Relaxed crystal structures

KAg3TeSe (C2/m), relaxed in r2SCAN+rVV10:
{"group": "C2/m", "cell": {"a": 16.684, "b": 4.509, "c": 8.971, "beta": 114.74}, "sites": [["K", "4i", 0.1456, 0, 0.0552], ["Ag", "4i", 0.0684, 0, 0.4156], ["Ag", "4i", 0.307, 0, 0.5695], ["Ag", "4i", 0.4039, 0, 0.372], ["Te", "4i", 0.4863, 0, 0.7866], ["Se", "4i", 0.2038, 0, 0.7181]]}

KAg3TeSe (P-1), relaxed in r2SCAN+rVV10:
{"group": "P-1", "cell": {"a": 8.554, "b": 4.51, "c": 8.98, "alpha": 92.48, "beta": 113.38, "gamma": 103.02}, "sites": [["K", "2i", 0.291, 0.1366, 0.056], ["Ag", "2i", 0.1361, 0.0922, 0.4159], ["Ag", "2i", 0.6143, 0.3029, 0.5684], ["Ag", "2i", 0.8092, 0.3674, 0.3713], ["Te", "2i", 0.9729, 0.4738, 0.7861], ["Se", "2i", 0.4077, 0.218, 0.7173]]}
